Relaxed structures from a DFT study of a free-standing (001) film of 6 cation layers cut from tetragonal (P42/nmc) HfO2; indexed on a 3.6 × 3.6 × 5.2 Å cell, with 1 HF taken up on each face per 25 Å² cell

They can include metastable forms, forms that only their symmetry keeps from distorting, and reference structures, such as a clean host or a free molecule. Many lattices were held, and may come from another functional. Learned potentials proposed many of the starting structures, and made any amorphous part.

A film (2 F, 2 H, 12 Hf and 24 O atoms), relaxed in r2SCAN+rVV10:
40
Lattice="5.0421 0 0 0 5.0421 0 0 0 29.6" pbc="T T F"
H 0.425 0.324 7.037
F 3.565 1.63 7.024
O 4.204 4.166 7.182
O 1.103 0.972 7.353
Hf 5.034 2.667 8.126
Hf 2.834 0.119 8.286
O 1.757 3.413 8.74
O 4.116 1.373 9.451
O 4.054 3.892 9.71
O 1.711 0.884 10.054
Hf 2.694 2.636 10.651
Hf 0.037 0.168 10.994
O 1.047 3.413 11.507
O 3.707 1.437 12.025
O 3.731 3.956 12.286
O 1.057 0.918 12.693
Hf 0.049 2.695 13.28
Hf 2.717 0.183 13.608
O 1.697 3.479 14.182
O 4.079 1.43 14.613
O 4.104 3.946 14.89
O 1.635 1.027 15.284
Hf 2.761 2.672 15.891
Hf 0.051 0.169 16.227
O 1.421 3.797 16.916
O 3.595 1.244 17.175
O 3.91 3.758 17.507
O 0.939 1.1 17.951
Hf 2.441 4.87 18.516
Hf 4.737 2.39 18.864
O 3.185 1.361 19.674
O 1.015 3.835 19.653
O 3.525 3.818 20.078
O 0.577 1.539 20.77
Hf 2.276 2.609 21.265
Hf 4.783 4.845 21.345
O 3.161 0.914 22.264
O 1.253 4.019 22.261
F 3.774 3.395 22.515
H 2.518 0.239 22.576

A film (2 F, 2 H, 12 Hf and 24 O atoms), relaxed in r2SCAN+rVV10:
40
Lattice="5.0421 0 0 0 5.0421 0 0 0 29.8" pbc="T T F"
H 3.415 1.987 7.02
F 2.079 3.853 7.004
O 2.728 1.287 7.146
O 4.544 3.253 7.633
Hf 1.192 2.336 8.144
Hf 3.439 4.719 8.402
O 0.065 0.786 8.723
O 1.861 3.67 9.513
O 2.343 1.21 9.764
O 4.19 4.053 10.294
Hf 0.8 0.137 10.694
Hf 2.987 2.663 11.142
O 4.657 1.549 11.475
O 1.429 3.766 12.121
O 1.936 1.182 12.394
O 3.775 3.401 12.978
Hf 0.381 2.262 13.354
Hf 2.561 4.781 13.792
O 4.212 0.878 14.158
O 1.006 3.696 14.766
O 1.507 1.235 15.035
O 3.345 4.049 15.64
Hf 4.995 0.147 16.009
Hf 2.13 2.672 16.447
O 3.772 1.518 16.833
O 0.579 3.748 17.402
O 1.083 1.168 17.681
O 2.907 3.398 18.32
Hf 4.561 2.256 18.657
Hf 1.734 4.814 19.11
O 3.348 0.907 19.54
O 0.166 3.736 20.016
O 0.637 1.263 20.296
O 2.449 4.151 21.085
Hf 4.181 0.107 21.416
Hf 1.224 2.658 21.665
O 3.013 1.685 22.289
O 4.85 3.651 22.569
H 3.651 2.348 22.653
F 0.428 1.093 22.796
